Relaxed crystal structures

Hg2Br2ClF (Cm), relaxed in r2SCAN+rVV10:
{"group": "Cm", "cell": {"a": 6.572, "b": 4.43, "c": 10.769, "beta": 91.03}, "sites": [["Hg", "2a", 0, 0, 0], ["Hg", "2a", 0.3263, 0, 0.45], ["Br", "2a", 0.2936, 0, 0.1503], ["Br", "2a", 1.038, 0, 0.5947], ["Cl", "2a", 0.714, 0, 0.8613], ["F", "2a", 0.6072, 0, 0.3638]]}

GeClF3 (R3m), relaxed in r2SCAN+rVV10:
{"group": "R3m", "cell": {"a": 7.762, "c": 5.591}, "sites": [["Ge", "3a", 0, 0, 0], ["Cl", "3a", 0, 0, 0.3698], ["F", "9b", 0.1158, -0.1158, -0.1234]]}

AsClF4 (Imm2), relaxed in r2SCAN+rVV10:
{"group": "Imm2", "cell": {"a": 6.32, "b": 5.812, "c": 5.907}, "sites": [["As", "2a", 0, 0, 0], ["Cl", "2a", 0, 0, 0.3542], ["F", "4c", 0.2726, 0, -0.013], ["F", "4d", 0, 0.2478, -0.1505]]}

AsClF4 (P1), relaxed in r2SCAN+rVV10:
{"group": "P1", "cell": {"a": 6.367, "b": 4.868, "c": 5.592, "alpha": 118.11, "beta": 53.76, "gamma": 129.01}, "sites": [["As", "1a", 0, 0, 0], ["Cl", "1a", -0.2364, -0.1623, 0.4158], ["F", "1a", 0.336, 0.1239, -0.0345], ["F", "1a", -0.3227, -0.1003, 0.0205], ["F", "1a", 0.1539, 0.419, -0.0462], ["F", "1a", 0.048, -0.2913, -0.324]]}

TeClF5 (P1), relaxed in r2SCAN+rVV10:
{"group": "P1", "cell": {"a": 5.99, "b": 6.42, "c": 5.065, "alpha": 50.18, "beta": 59.06, "gamma": 54.15}, "sites": [["Te", "1a", 0, 0, 0], ["Cl", "1a", 0.4064, -0.3113, 0.192], ["F", "1a", 0.0312, 0.3253, -0.1272], ["F", "1a", -0.2147, -0.0276, 0.4372], ["F", "1a", -0.331, 0.2508, -0.1565], ["F", "1a", -0.0555, -0.3076, 0.1179], ["F", "1a", 0.1884, 0.0526, -0.4515]]}

LiSbClF5 (P1), relaxed in r2SCAN+rVV10:
{"group": "P1", "cell": {"a": 5.835, "b": 5.807, "c": 5.452, "alpha": 58.79, "beta": 59.25, "gamma": 51.79}, "sites": [["Sb", "1a", 0, 0, 0], ["Li", "1a", 0.5236, 0.5825, 0.4442], ["Cl", "1a", 0.4068, 0.0875, -0.2417], ["F", "1a", -0.2585, 0.3476, 0.1452], ["F", "1a", 0.1356, -0.2433, 0.351], ["F", "1a", -0.3084, -0.1177, 0.2118], ["F", "1a", 0.2349, -0.3394, -0.1525], ["F", "1a", -0.1579, 0.2541, -0.3381]]}

LiAsClF5 (P1), relaxed in r2SCAN+rVV10:
{"group": "P1", "cell": {"a": 5.788, "b": 5.717, "c": 5.142, "alpha": 60.23, "beta": 60.66, "gamma": 50.98}, "sites": [["As", "1a", 0, 0, 0], ["Li", "1a", 0.5398, 0.6014, 0.4255], ["Cl", "1a", 0.3557, 0.115, -0.2262], ["F", "1a", -0.261, 0.3249, 0.151], ["F", "1a", 0.1349, -0.2272, 0.3341], ["F", "1a", -0.2729, -0.1163, 0.1896], ["F", "1a", 0.2422, -0.322, -0.1529], ["F", "1a", -0.1542, 0.2296, -0.3237]]}

NaSbClF5 (P1), relaxed in r2SCAN+rVV10:
{"group": "P1", "cell": {"a": 6.13, "b": 6.081, "c": 5.825, "alpha": 55.7, "beta": 56.59, "gamma": 50.84}, "sites": [["Sb", "1a", 0, 0, 0], ["Na", "1a", 0.5111, 0.584, 0.4436], ["Cl", "1a", 0.4211, 0.0534, -0.2256], ["F", "1a", -0.2336, 0.3418, 0.1187], ["F", "1a", 0.1007, -0.2482, 0.3544], ["F", "1a", -0.3318, -0.0685, 0.1972], ["F", "1a", 0.212, -0.3402, -0.116], ["F", "1a", -0.1205, 0.247, -0.3432]]}

NaSbCl2F4 (P-1), relaxed in r2SCAN+rVV10:
{"group": "P-1", "cell": {"a": 7.098, "b": 6.521, "c": 5.748, "alpha": 59.72, "beta": 62.39, "gamma": 46.24}, "sites": [["Sb", "1a", 0, 0, 0], ["Na", "1h", 0.5, 0.5, 0.5], ["Cl", "2i", 0.2793, 0.1369, -0.1931], ["F", "2i", -0.2722, 0.3431, 0.1306], ["F", "2i", 0.1326, -0.2173, 0.3344]]}

NaSbCl2F4 (P-1), relaxed in r2SCAN+rVV10:
{"group": "P-1", "cell": {"a": 8.138, "b": 5.976, "c": 5.376, "alpha": 65.34, "beta": 66.85, "gamma": 42.54}, "sites": [["Sb", "1a", 0, 0, 0], ["Na", "1h", 0.5, 0.5, 0.5], ["Cl", "2i", 0.2435, 0.0991, -0.317], ["F", "2i", -0.2229, 0.4258, 0.104], ["F", "2i", 0.1925, -0.212, 0.2805]]}

ZrCl2F2 (I4/mmm), relaxed in r2SCAN+rVV10:
{"group": "I4/mmm", "cell": {"a": 4.158, "c": 13.984}, "sites": [["Zr", "2a", 0, 0, 0], ["F", "4c", 0, 0.5, 0], ["Cl", "4e", 0, 0, 0.1689]]}

HfCl2F2 (I4/mmm), relaxed in r2SCAN:
{"group": "I4/mmm", "cell": {"a": 4.131, "c": 14.698}, "sites": [["Hf", "2a", 0, 0, 0], ["F", "4c", 0, 0.5, 0], ["Cl", "4e", 0, 0, 0.1597]]}
